Relaxed structures: P4/nmm LaOF(101) on P-3m1 La2O3(0001)

1 cell of LaOF(101) on 2 of La2O3(0001), with [010] along [11-20]; the film is strained by −3.3% and −4.0% in the plane and +4.1% along its normal. The learned potential PET-MAD placed the film on the substrate, for up to three pairs of terminations. DFT then relaxed up to 6 Å on each side of the interface, with the rest of the substrate held and the rest of the film rigid, and the same atoms of each slab alone.

The interface (12 F, 24 La and 30 O atoms), relaxed in r2SCAN+rVV10:
66
Lattice="3.9241 0 0 0 6.7967 0 0 0 50.4" pbc="T T F"
O 3.923 2.262 6.559
O 1.961 5.66 6.559
La 1.959 1.127 7.187
La 3.921 4.525 7.187
O 0.003 0.007 8.722
O 1.965 3.405 8.722
La 3.921 2.263 10.216
La 1.959 5.662 10.216
O 1.964 1.134 10.889
O 0.002 4.532 10.889
O 0 2.266 12.655
O 1.962 5.664 12.655
La 1.962 1.133 13.313
La 0 4.531 13.313
O 0 0 14.804
O 1.962 3.398 14.804
La 0 2.266 16.294
La 1.962 5.664 16.294
O 1.962 1.133 16.953
O 0 4.531 16.953
O 0 2.269 18.727
O 1.962 5.662 18.741
La 1.961 1.137 19.386
La 3.924 4.528 19.4
O 0 0.04 20.913
O 1.963 3.368 20.858
La 3.921 2.253 22.343
La 1.959 5.693 22.425
O 3.923 4.5 23.042
O 1.961 1.188 23.102
O 1.96 5.646 24.781
F 3.922 2.287 24.858
La 3.922 4.652 25.558
La 1.96 1.003 25.771
O 3.922 6.761 26.546
F 1.961 3.417 26.582
O 1.96 1.13 28.222
F 3.923 4.48 28.214
La 3.922 0.098 28.973
La 1.96 3.238 29.269
O 3.923 2.206 30.021
F 1.959 5.646 30.026
O 1.96 3.359 31.686
F 3.922 6.717 31.683
La 3.922 2.335 32.445
La 1.959 5.465 32.722
F 1.959 1.085 33.487
O 3.923 4.442 33.482
F 3.922 2.156 35.144
O 1.96 5.595 35.148
La 3.922 4.571 35.906
La 1.959 0.903 36.183
F 1.959 3.32 36.948
O 3.923 6.678 36.943
O 1.96 1.034 38.609
F 3.922 4.391 38.605
La 3.92 0.004 39.366
La 1.958 3.143 39.649
O 3.922 2.12 40.411
F 1.961 5.556 40.434
O 1.959 3.275 42.047
F 3.922 6.621 42.028
La 3.919 2.246 42.82
La 1.959 5.348 43.102
F 1.96 0.961 43.84
O 3.921 4.369 43.84

The strained slab of P4/nmm LaOF(101) alone (12 F, 12 La and 12 O atoms), relaxed in r2SCAN+rVV10:
36
Lattice="3.9241 0 0 0 6.7967 0 0 0 33.6" pbc="T T F"
F 3.922 2.295 7.289
O 1.96 5.667 7.295
La 3.921 4.69 8.027
La 1.959 1.003 8.295
F 1.96 3.427 9.087
O 3.921 6.767 9.068
O 1.959 1.133 10.702
F 3.922 4.486 10.683
La 3.921 0.098 11.469
La 1.959 3.247 11.745
O 3.922 2.213 12.505
F 1.958 5.653 12.51
O 1.959 3.366 14.171
F 3.921 6.724 14.167
La 3.921 2.342 14.929
La 1.958 5.471 15.206
F 1.958 1.091 15.971
O 3.922 4.449 15.966
F 3.921 2.163 17.628
O 1.959 5.602 17.632
La 3.921 4.578 18.39
La 1.958 0.91 18.667
F 1.958 3.327 19.432
O 3.922 6.684 19.427
O 1.959 1.041 21.093
F 3.921 4.398 21.09
La 3.919 0.011 21.85
La 1.957 3.15 22.133
O 3.921 2.127 22.895
F 1.96 5.563 22.918
O 1.958 3.282 24.531
F 3.921 6.628 24.512
La 3.918 2.253 25.305
La 1.958 5.354 25.586
F 1.959 0.968 26.325
O 3.92 4.376 26.324
